Relaxed surfaces of ZnZrW3 (P4/nmm)

Miller indices refer to the conventional cell with roughly a = 3.2 Å, c = 50.1 Å. A slab's termination, or an adsorbate's site, needn't be the most stable one. Unless it was free, the lattice is the bulk crystal's, which may come from another functional.

A (001) slab (18 W, 6 Zn and 6 Zr atoms), relaxed in r2SCAN:
30
Lattice="3.1761 0 0 0 3.1761 0 0 0 63.8561" pbc="T T F"
Zn 2.382 2.382 7.698
Zr 0.794 0.794 9.438
Zn 2.382 2.382 11.263
Zr 0.794 0.794 13.098
Zn 2.382 2.382 14.868
Zr 0.794 0.794 16.716
W 2.382 2.382 18.532
W 0.794 0.794 20.053
W 2.382 2.382 21.677
W 0.794 0.794 23.227
W 2.382 2.382 24.821
W 0.794 0.794 26.394
W 2.382 2.382 27.978
W 0.794 0.794 29.558
W 2.382 2.382 31.136
W 0.794 0.794 32.72
W 2.382 2.382 34.298
W 0.794 0.794 35.878
W 2.382 2.382 37.462
W 0.794 0.794 39.035
W 2.382 2.382 40.629
W 0.794 0.794 42.179
W 2.382 2.382 43.803
W 0.794 0.794 45.324
Zr 2.382 2.382 47.14
Zn 0.794 0.794 48.988
Zr 2.382 2.382 50.758
Zn 0.794 0.794 52.593
Zr 2.382 2.382 54.418
Zn 0.794 0.794 56.159

A (001) slab (18 W, 6 Zn and 6 Zr atoms), relaxed in RPBE:
30
Lattice="3.2033 0 0 0 3.2033 0 0 0 64.5751" pbc="T T F"
Zn 2.402 2.402 7.674
Zr 0.801 0.801 9.472
Zn 2.402 2.402 11.336
Zr 0.801 0.801 13.216
Zn 2.402 2.402 15.026
Zr 0.801 0.801 16.935
W 2.402 2.402 18.767
W 0.801 0.801 20.302
W 2.402 2.402 21.942
W 0.801 0.801 23.507
W 2.402 2.402 25.115
W 0.801 0.801 26.704
W 2.402 2.402 28.301
W 0.801 0.801 29.896
W 2.402 2.402 31.488
W 0.801 0.801 33.087
W 2.402 2.402 34.679
W 0.801 0.801 36.274
W 2.402 2.402 37.871
W 0.801 0.801 39.46
W 2.402 2.402 41.068
W 0.801 0.801 42.633
W 2.402 2.402 44.273
W 0.801 0.801 45.808
Zr 2.402 2.402 47.64
Zn 0.801 0.801 49.549
Zr 2.402 2.402 51.359
Zn 0.801 0.801 53.239
Zr 2.402 2.402 55.103
Zn 0.801 0.801 56.901

A (001) slab with H added as an adsorbate (1 H, 72 W, 24 Zn and 24 Zr atoms), relaxed in RPBE with the first 60 atoms held:
121
Lattice="6.4066 0 0 0 6.4066 0 0 0 64.5751" pbc="T T F"
Zn 2.402 2.402 6.424
Zn 5.606 2.402 6.424
Zn 2.402 5.606 6.424
Zn 5.606 5.606 6.424
Zr 0.801 0.801 8.222
Zr 4.004 0.801 8.222
Zr 0.801 4.004 8.222
Zr 4.004 4.004 8.222
Zn 2.402 2.402 10.086
Zn 5.606 2.402 10.086
Zn 2.402 5.606 10.086
Zn 5.606 5.606 10.086
Zr 0.801 0.801 11.966
Zr 4.004 0.801 11.966
Zr 0.801 4.004 11.966
Zr 4.004 4.004 11.966
Zn 2.402 2.402 13.776
Zn 5.606 2.402 13.776
Zn 2.402 5.606 13.776
Zn 5.606 5.606 13.776
Zr 0.801 0.801 15.685
Zr 4.004 0.801 15.685
Zr 0.801 4.004 15.685
Zr 4.004 4.004 15.685
W 2.402 2.402 17.517
W 5.606 2.402 17.517
W 2.402 5.606 17.517
W 5.606 5.606 17.517
W 0.801 0.801 19.052
W 4.004 0.801 19.052
W 0.801 4.004 19.052
W 4.004 4.004 19.052
W 2.402 2.402 20.692
W 5.606 2.402 20.692
W 2.402 5.606 20.692
W 5.606 5.606 20.692
W 0.801 0.801 22.257
W 4.004 0.801 22.257
W 0.801 4.004 22.257
W 4.004 4.004 22.257
W 2.402 2.402 23.865
W 5.606 2.402 23.865
W 2.402 5.606 23.865
W 5.606 5.606 23.865
W 0.801 0.801 25.454
W 4.004 0.801 25.454
W 0.801 4.004 25.454
W 4.004 4.004 25.454
W 2.402 2.402 27.051
W 5.606 2.402 27.051
W 2.402 5.606 27.051
W 5.606 5.606 27.051
W 0.801 0.801 28.646
W 4.004 0.801 28.646
W 0.801 4.004 28.646
W 4.004 4.004 28.646
W 2.402 2.402 30.238
W 5.606 2.402 30.238
W 2.402 5.606 30.238
W 5.606 5.606 30.238
W 0.801 0.801 31.841
W 4.004 0.801 31.841
W 0.801 4.004 31.841
W 4.004 4.004 31.841
W 2.403 2.403 33.434
W 5.606 2.403 33.434
W 2.403 5.606 33.434
W 5.606 5.606 33.434
W 0.801 0.801 35.032
W 4.004 0.801 35.032
W 0.801 4.004 35.032
W 4.004 4.004 35.032
W 2.403 2.403 36.63
W 5.606 2.403 36.63
W 2.403 5.606 36.63
W 5.606 5.606 36.631
W 0.801 0.801 38.222
W 4.004 0.801 38.222
W 0.801 4.004 38.222
W 4.004 4.004 38.222
W 2.403 2.403 39.832
W 5.606 2.403 39.831
W 2.403 5.606 39.831
W 5.606 5.606 39.831
W 0.801 0.801 41.399
W 4.005 0.801 41.398
W 0.801 4.005 41.398
W 4.005 4.005 41.398
W 2.403 2.403 43.04
W 5.606 2.403 43.038
W 2.403 5.606 43.038
W 5.607 5.607 43.038
W 0.803 0.803 44.574
W 4.003 0.803 44.574
W 0.803 4.003 44.574
W 4.003 4.003 44.573
Zr 2.402 2.402 46.437
Zr 5.606 2.404 46.407
Zr 2.404 5.606 46.407
Zr 5.606 5.606 46.393
Zn 0.77 0.77 48.323
Zn 4.038 0.766 48.325
Zn 0.766 4.038 48.325
Zn 4.041 4.041 48.326
Zr 2.408 2.408 50.089
Zr 5.608 2.4 50.121
Zr 2.4 5.608 50.121
Zr 5.603 5.603 50.218
Zn 0.873 0.873 52.02
Zn 3.936 0.875 52.017
Zn 0.875 3.936 52.017
Zn 3.931 3.931 52.013
Zr 5.558 2.441 53.834
Zr 2.441 5.558 53.834
Zr 5.634 5.634 53.846
Zr 2.376 2.376 54.107
Zn 0.729 0.729 55.669
Zn 4.147 0.748 55.688
Zn 0.748 4.147 55.688
Zn 4.085 4.085 55.682
H 1.979 1.979 56.098

A (001) slab with H added as an adsorbate (1 H, 72 W, 24 Zn and 24 Zr atoms), relaxed in RPBE with the first 60 atoms held:
121
Lattice="6.4066 0 0 0 6.4066 0 0 0 64.5751" pbc="T T F"
Zn 2.402 2.402 6.424
Zn 5.606 2.402 6.424
Zn 2.402 5.606 6.424
Zn 5.606 5.606 6.424
Zr 0.801 0.801 8.222
Zr 4.004 0.801 8.222
Zr 0.801 4.004 8.222
Zr 4.004 4.004 8.222
Zn 2.402 2.402 10.086
Zn 5.606 2.402 10.086
Zn 2.402 5.606 10.086
Zn 5.606 5.606 10.086
Zr 0.801 0.801 11.966
Zr 4.004 0.801 11.966
Zr 0.801 4.004 11.966
Zr 4.004 4.004 11.966
Zn 2.402 2.402 13.776
Zn 5.606 2.402 13.776
Zn 2.402 5.606 13.776
Zn 5.606 5.606 13.776
Zr 0.801 0.801 15.685
Zr 4.004 0.801 15.685
Zr 0.801 4.004 15.685
Zr 4.004 4.004 15.685
W 2.402 2.402 17.517
W 5.606 2.402 17.517
W 2.402 5.606 17.517
W 5.606 5.606 17.517
W 0.801 0.801 19.052
W 4.004 0.801 19.052
W 0.801 4.004 19.052
W 4.004 4.004 19.052
W 2.402 2.402 20.692
W 5.606 2.402 20.692
W 2.402 5.606 20.692
W 5.606 5.606 20.692
W 0.801 0.801 22.257
W 4.004 0.801 22.257
W 0.801 4.004 22.257
W 4.004 4.004 22.257
W 2.402 2.402 23.865
W 5.606 2.402 23.865
W 2.402 5.606 23.865
W 5.606 5.606 23.865
W 0.801 0.801 25.454
W 4.004 0.801 25.454
W 0.801 4.004 25.454
W 4.004 4.004 25.454
W 2.402 2.402 27.051
W 5.606 2.402 27.051
W 2.402 5.606 27.051
W 5.606 5.606 27.051
W 0.801 0.801 28.646
W 4.004 0.801 28.646
W 0.801 4.004 28.646
W 4.004 4.004 28.646
W 2.402 2.402 30.238
W 5.606 2.402 30.238
W 2.402 5.606 30.238
W 5.606 5.606 30.238
W 0.801 0.801 31.841
W 4.004 0.801 31.841
W 0.801 4.004 31.841
W 4.004 4.004 31.841
W 2.402 2.402 33.434
W 5.606 2.402 33.434
W 2.402 5.606 33.434
W 5.606 5.606 33.434
W 0.801 0.801 35.033
W 4.004 0.801 35.033
W 0.801 4.004 35.033
W 4.004 4.004 35.033
W 2.402 2.402 36.631
W 5.606 2.402 36.631
W 2.402 5.606 36.631
W 5.606 5.606 36.631
W 0.801 0.801 38.223
W 4.004 0.801 38.223
W 0.801 4.004 38.223
W 4.004 4.004 38.223
W 2.402 2.402 39.833
W 5.606 2.402 39.832
W 2.402 5.606 39.832
W 5.606 5.606 39.832
W 0.801 0.801 41.4
W 4.004 0.801 41.4
W 0.801 4.004 41.4
W 4.004 4.004 41.4
W 2.402 2.402 43.041
W 5.606 2.402 43.039
W 2.402 5.606 43.039
W 5.606 5.606 43.039
W 0.802 0.802 44.575
W 4.003 0.802 44.575
W 0.802 4.003 44.575
W 4.003 4.003 44.575
Zr 2.402 2.402 46.428
Zr 5.606 2.402 46.406
Zr 2.402 5.606 46.406
Zr 5.606 5.606 46.409
Zn 0.784 0.784 48.328
Zn 4.021 0.784 48.328
Zn 0.784 4.021 48.328
Zn 4.021 4.021 48.328
Zr 2.402 2.402 50.143
Zr 5.606 2.402 50.124
Zr 2.402 5.606 50.124
Zr 5.606 5.606 50.196
Zn 0.834 0.834 52.028
Zn 3.971 0.834 52.028
Zn 0.834 3.971 52.028
Zn 3.971 3.971 52.028
Zr 5.606 2.402 53.854
Zr 2.402 5.606 53.854
Zr 5.606 5.606 53.927
Zr 2.402 2.402 54.079
Zn 0.762 0.762 55.705
Zn 4.043 0.762 55.705
Zn 0.762 4.043 55.705
Zn 4.043 4.043 55.705
H 2.402 2.402 56.112

A (001) slab with N added as an adsorbate (1 N, 72 W, 24 Zn and 24 Zr atoms), relaxed in RPBE with the first 60 atoms held:
121
Lattice="6.4066 0 0 0 6.4066 0 0 0 64.5751" pbc="T T F"
Zn 2.402 2.402 6.424
Zn 5.606 2.402 6.424
Zn 2.402 5.606 6.424
Zn 5.606 5.606 6.424
Zr 0.801 0.801 8.222
Zr 4.004 0.801 8.222
Zr 0.801 4.004 8.222
Zr 4.004 4.004 8.222
Zn 2.402 2.402 10.086
Zn 5.606 2.402 10.086
Zn 2.402 5.606 10.086
Zn 5.606 5.606 10.086
Zr 0.801 0.801 11.966
Zr 4.004 0.801 11.966
Zr 0.801 4.004 11.966
Zr 4.004 4.004 11.966
Zn 2.402 2.402 13.776
Zn 5.606 2.402 13.776
Zn 2.402 5.606 13.776
Zn 5.606 5.606 13.776
Zr 0.801 0.801 15.685
Zr 4.004 0.801 15.685
Zr 0.801 4.004 15.685
Zr 4.004 4.004 15.685
W 2.402 2.402 17.517
W 5.606 2.402 17.517
W 2.402 5.606 17.517
W 5.606 5.606 17.517
W 0.801 0.801 19.052
W 4.004 0.801 19.052
W 0.801 4.004 19.052
W 4.004 4.004 19.052
W 2.402 2.402 20.692
W 5.606 2.402 20.692
W 2.402 5.606 20.692
W 5.606 5.606 20.692
W 0.801 0.801 22.257
W 4.004 0.801 22.257
W 0.801 4.004 22.257
W 4.004 4.004 22.257
W 2.402 2.402 23.865
W 5.606 2.402 23.865
W 2.402 5.606 23.865
W 5.606 5.606 23.865
W 0.801 0.801 25.454
W 4.004 0.801 25.454
W 0.801 4.004 25.454
W 4.004 4.004 25.454
W 2.402 2.402 27.051
W 5.606 2.402 27.051
W 2.402 5.606 27.051
W 5.606 5.606 27.051
W 0.801 0.801 28.646
W 4.004 0.801 28.646
W 0.801 4.004 28.646
W 4.004 4.004 28.646
W 2.402 2.402 30.238
W 5.606 2.402 30.238
W 2.402 5.606 30.238
W 5.606 5.606 30.238
W 0.801 0.801 31.842
W 4.004 0.801 31.842
W 0.801 4.004 31.842
W 4.004 4.004 31.842
W 2.403 2.402 33.436
W 5.606 2.402 33.436
W 2.403 5.606 33.436
W 5.606 5.606 33.436
W 0.801 0.801 35.036
W 4.004 0.801 35.036
W 0.801 4.004 35.036
W 4.004 4.004 35.036
W 2.403 2.402 36.635
W 5.606 2.402 36.635
W 2.403 5.606 36.635
W 5.606 5.606 36.635
W 0.802 0.801 38.228
W 4.005 0.801 38.227
W 0.802 4.004 38.228
W 4.005 4.004 38.227
W 2.403 2.402 39.837
W 5.607 2.402 39.837
W 2.404 5.606 39.838
W 5.607 5.606 39.838
W 0.802 0.801 41.405
W 4.005 0.801 41.405
W 0.802 4.004 41.405
W 4.005 4.004 41.405
W 2.404 2.402 43.045
W 5.607 2.402 43.045
W 2.404 5.606 43.047
W 5.607 5.606 43.047
W 0.802 0.798 44.581
W 4.005 0.797 44.581
W 0.802 4.007 44.581
W 4.005 4.008 44.581
Zr 2.403 2.402 46.403
Zr 5.608 2.402 46.402
Zr 2.401 5.606 46.444
Zr 5.608 5.606 46.445
Zn 0.803 0.865 48.345
Zn 4.006 0.872 48.346
Zn 0.803 3.94 48.345
Zn 4.006 3.933 48.346
Zr 2.409 5.606 50.091
Zr 5.604 5.606 50.095
Zr 2.403 2.402 50.211
Zr 5.608 2.402 50.211
Zn 0.806 0.591 52.067
Zn 4.003 0.586 52.051
Zn 0.806 4.214 52.067
Zn 4.003 4.219 52.051
Zr 2.442 2.402 53.664
Zr 5.572 2.402 53.659
Zr 2.385 5.606 54.223
Zr 5.628 5.606 54.219
N 0.803 5.606 55.542
Zn 4.009 1.056 55.672
Zn 0.8 1.174 55.686
Zn 0.8 3.631 55.686
Zn 4.009 3.749 55.672

A (001) slab (72 W, 24 Zn and 24 Zr atoms), relaxed in RPBE with the first 60 atoms held:
120
Lattice="6.4066 0 0 0 6.4066 0 0 0 64.5751" pbc="T T F"
Zn 2.402 2.402 6.424
Zn 5.606 2.402 6.424
Zn 2.402 5.606 6.424
Zn 5.606 5.606 6.424
Zr 0.801 0.801 8.222
Zr 4.004 0.801 8.222
Zr 0.801 4.004 8.222
Zr 4.004 4.004 8.222
Zn 2.402 2.402 10.086
Zn 5.606 2.402 10.086
Zn 2.402 5.606 10.086
Zn 5.606 5.606 10.086
Zr 0.801 0.801 11.966
Zr 4.004 0.801 11.966
Zr 0.801 4.004 11.966
Zr 4.004 4.004 11.966
Zn 2.402 2.402 13.776
Zn 5.606 2.402 13.776
Zn 2.402 5.606 13.776
Zn 5.606 5.606 13.776
Zr 0.801 0.801 15.685
Zr 4.004 0.801 15.685
Zr 0.801 4.004 15.685
Zr 4.004 4.004 15.685
W 2.402 2.402 17.517
W 5.606 2.402 17.517
W 2.402 5.606 17.517
W 5.606 5.606 17.517
W 0.801 0.801 19.052
W 4.004 0.801 19.052
W 0.801 4.004 19.052
W 4.004 4.004 19.052
W 2.402 2.402 20.692
W 5.606 2.402 20.692
W 2.402 5.606 20.692
W 5.606 5.606 20.692
W 0.801 0.801 22.257
W 4.004 0.801 22.257
W 0.801 4.004 22.257
W 4.004 4.004 22.257
W 2.402 2.402 23.865
W 5.606 2.402 23.865
W 2.402 5.606 23.865
W 5.606 5.606 23.865
W 0.801 0.801 25.454
W 4.004 0.801 25.454
W 0.801 4.004 25.454
W 4.004 4.004 25.454
W 2.402 2.402 27.051
W 5.606 2.402 27.051
W 2.402 5.606 27.051
W 5.606 5.606 27.051
W 0.801 0.801 28.646
W 4.004 0.801 28.646
W 0.801 4.004 28.646
W 4.004 4.004 28.646
W 2.402 2.402 30.238
W 5.606 2.402 30.238
W 2.402 5.606 30.238
W 5.606 5.606 30.238
W 0.801 0.801 31.84
W 4.004 0.801 31.84
W 0.801 4.004 31.84
W 4.004 4.004 31.84
W 2.403 2.402 33.433
W 5.606 2.402 33.433
W 2.403 5.606 33.433
W 5.606 5.606 33.433
W 0.801 0.801 35.031
W 4.005 0.801 35.031
W 0.801 4.004 35.031
W 4.005 4.004 35.031
W 2.403 2.402 36.629
W 5.607 2.402 36.629
W 2.403 5.606 36.629
W 5.607 5.606 36.629
W 0.802 0.801 38.22
W 4.005 0.801 38.22
W 0.802 4.004 38.22
W 4.005 4.004 38.22
W 2.404 2.402 39.829
W 5.607 2.402 39.829
W 2.404 5.606 39.829
W 5.607 5.606 39.829
W 0.802 0.801 41.396
W 4.005 0.801 41.396
W 0.802 4.004 41.396
W 4.005 4.004 41.396
W 2.404 2.402 43.035
W 5.607 2.402 43.035
W 2.404 5.606 43.035
W 5.607 5.606 43.035
W 0.803 0.801 44.571
W 4.006 0.801 44.57
W 0.803 4.004 44.571
W 4.006 4.004 44.57
Zr 2.405 2.402 46.407
Zr 5.608 2.402 46.407
Zr 2.405 5.606 46.404
Zr 5.608 5.606 46.404
Zn 0.803 0.795 48.321
Zn 4.007 0.796 48.321
Zn 0.803 4.01 48.321
Zn 4.007 4.009 48.321
Zr 2.405 2.402 50.124
Zr 5.61 2.402 50.125
Zr 2.406 5.606 50.133
Zr 5.608 5.606 50.133
Zn 0.804 0.808 52.013
Zn 4.007 0.811 52.012
Zn 0.804 3.997 52.013
Zn 4.007 3.994 52.012
Zr 2.406 2.402 53.882
Zr 5.61 2.402 53.881
Zr 2.406 5.606 53.873
Zr 5.609 5.606 53.872
Zn 0.804 0.793 55.676
Zn 4.008 0.798 55.675
Zn 0.804 4.012 55.676
Zn 4.008 4.007 55.675
